Relaxed structures from a DFT study of these cases:
- the reaction Hf(HCOO)* + F* + HCOOH(g) → Hf(HCOO)2* + HF(g) at a top Hf atom (originally bonded to already come out onto the surface, 6.3 Å from its site, and has 6 F) on fluorinated monoclinic HfO2(-111), with 18.3 F per nm²
- the reaction Hf(HCOO)2* + 2 F* → Hf vacancy + HfF2(HCOO)2(g) at a top Hf atom (originally bonded to already come out onto the surface, 6.3 Å from its site, and has 6 F) on fluorinated monoclinic HfO2(-111), with 18.3 F per nm²
- the reaction Hf* + 4 F* → Hf vacancy + HfF4(g) at a top Hf atom (originally bonded to already come out onto the surface, 6.3 Å from its site, and has 6 F) on fluorinated monoclinic HfO2(-111), with 18.3 F per nm²
- the reaction Hf* + 4 F* + 2 HCOOH(g) → Hf vacancy + HfF2(HCOO)2(g) + 2 HF(g) at a top Hf atom (originally bonded to already come out onto the surface, 6.3 Å from its site, and has 6 F) on fluorinated monoclinic HfO2(-111), with 18.3 F per nm²
- a top Hf atom (originally bonded to already come out onto the surface, 6.3 Å from its site, and has 6 F) carrying 1 HCOO (the surface has 1 F fewer) on fluorinated monoclinic HfO2(-111), with 18.3 F per nm²
- a top Hf atom (originally bonded to already come out onto the surface, 6.3 Å from its site, and has 6 F) carrying 2 HCOO (the surface has 2 F fewer) on fluorinated monoclinic HfO2(-111), with 18.3 F per nm²

They can include metastable forms and reference structures, such as a clean host or a free molecule. Learned potentials proposed many of the starting structures, and made any amorphous part.

A slab (C2F46H2Hf36O52), relaxed in r2SCAN+rVV10 with the first 48 atoms held:
138
Lattice="11.8704 0 0 -4.9449 11.0328 0 0 0 30" pbc="T T F"
F 9.338 1.95 6.002
F 3.736 5.632 6
F -1.868 9.308 6
F 6.496 1.331 6.55
F 0.893 5.012 6.549
F 7.156 8.689 6.55
F 2.478 2.904 6.79
F 8.741 6.584 6.793
F 3.136 10.257 6.793
F -0.059 2.375 6.91
F 6.208 6.051 6.912
F 0.603 9.726 6.913
F 7.902 3.656 7.112
F 2.297 7.333 7.113
F -3.308 11.009 7.113
F 10.588 0.273 7.436
F 4.982 3.952 7.436
F -0.624 7.63 7.437
O 4.238 0.622 7.831
Hf 9.644 2.478 7.787
O -1.368 4.301 7.831
Hf 4.039 6.155 7.787
O 4.898 7.978 7.832
Hf -1.566 9.832 7.787
Hf 6.326 0.195 8.047
Hf 0.721 3.875 8.045
Hf 6.986 7.552 8.046
Hf 3.796 2.488 8.232
Hf -1.809 6.166 8.234
Hf 4.457 9.844 8.233
F 8.348 0.873 8.5
F 2.743 4.551 8.499
F -2.862 8.229 8.502
Hf 0.484 0.349 8.714
Hf 6.749 4.027 8.713
Hf 1.143 7.705 8.713
F 1.806 2.053 8.871
O 5.873 2.157 8.941
F 8.072 5.729 8.873
O 0.267 5.835 8.941
F 2.467 9.407 8.875
O 6.533 9.512 8.942
O -0.677 2.062 9.205
O 5.588 5.74 9.205
O -0.017 9.419 9.206
O 8.494 3.226 9.455
O 2.889 6.904 9.455
O -2.716 10.583 9.456
O 3.784 2.905 10.182
O -1.81 6.581 10.169
O 4.49 10.266 10.176
O 6.591 0.212 10.479
O 0.977 3.806 10.474
O 7.288 7.568 10.504
O 0.228 0.261 10.804
O 6.48 3.935 10.811
O 0.85 7.63 10.802
Hf 5.469 1.988 11.076
Hf -0.087 5.641 11.077
Hf 6.17 9.315 11.106
Hf -0.297 2.291 11.242
O 4.883 7.775 11.22
O 4.188 0.426 11.275
O -1.377 4.07 11.321
Hf 5.969 5.994 11.312
Hf 0.363 9.671 11.295
Hf 8.539 3.515 11.51
Hf 2.916 7.13 11.516
Hf -2.679 10.829 11.52
O 9.623 1.693 11.553
O 4.05 5.346 11.554
O -1.582 9.046 11.572
Hf 8.366 0.1 11.692
Hf -2.862 7.468 11.747
Hf 2.735 3.82 11.784
O 8.007 5.54 12.022
O 2.391 9.218 11.971
O 1.725 1.825 12.121
O 1.663 5.583 12.131
O 7.22 1.911 12.3
O -3.977 9.293 12.378
O -1.192 6.483 12.61
O 4.455 2.865 12.656
O 5.194 10.247 12.675
F -0.3 2.387 13.357
O 5.942 6.25 13.38
O 0.431 10.051 13.369
O 3.437 7.531 13.526
O 8.723 3.643 13.608
O -2.293 10.974 13.691
O 3.126 11.006 13.778
O 2.396 3.625 13.929
O -3.22 7.306 13.875
F 0.777 7.508 13.925
Hf 7.668 5.38 14.137
Hf 2.165 9.058 14.063
Hf 1.439 1.664 14.212
F 0.081 4.973 14.254
Hf 7.696 2.074 14.352
O 6.41 3.72 14.4
F 5.559 1.323 14.5
Hf 4.492 3.272 14.615
Hf -1.124 6.766 14.559
F 6.126 8.707 14.633
Hf 5.152 10.638 14.647
O 0.208 0.053 14.67
Hf -3.501 9.281 14.661
F 9.686 1.593 14.824
O -1.437 8.723 14.923
Hf 4.734 6.92 15.041
Hf -0.649 10.586 15.049
O 3.927 5.078 15.233
F 3.3 1.702 15.353
F 9.39 5.491 15.423
F 3.813 9.173 15.371
Hf 1.761 5.052 15.474
F 0.893 2.88 15.734
F 6.617 6.061 15.745
F 2.486 6.966 15.735
F 1.013 9.446 15.736
F 7.323 0.586 15.943
F -2.463 10.57 16.11
F 0.107 6.292 16.183
F 7.952 8.493 16.337
F 7.799 2.838 16.407
F 5.224 2.86 16.65
O 4.896 10.942 16.813
F 5.012 0.346 16.94
F 4.856 7.467 16.872
F 2.054 4.541 17.256
Hf 6.584 1.59 17.527
C 4.368 10.958 17.939
O 8.267 0.574 18.281
H 4.841 10.371 18.736
O 6.928 3.086 19.061
O 5.655 1.355 19.462
C 6.171 2.45 19.851
H 5.956 2.837 20.851
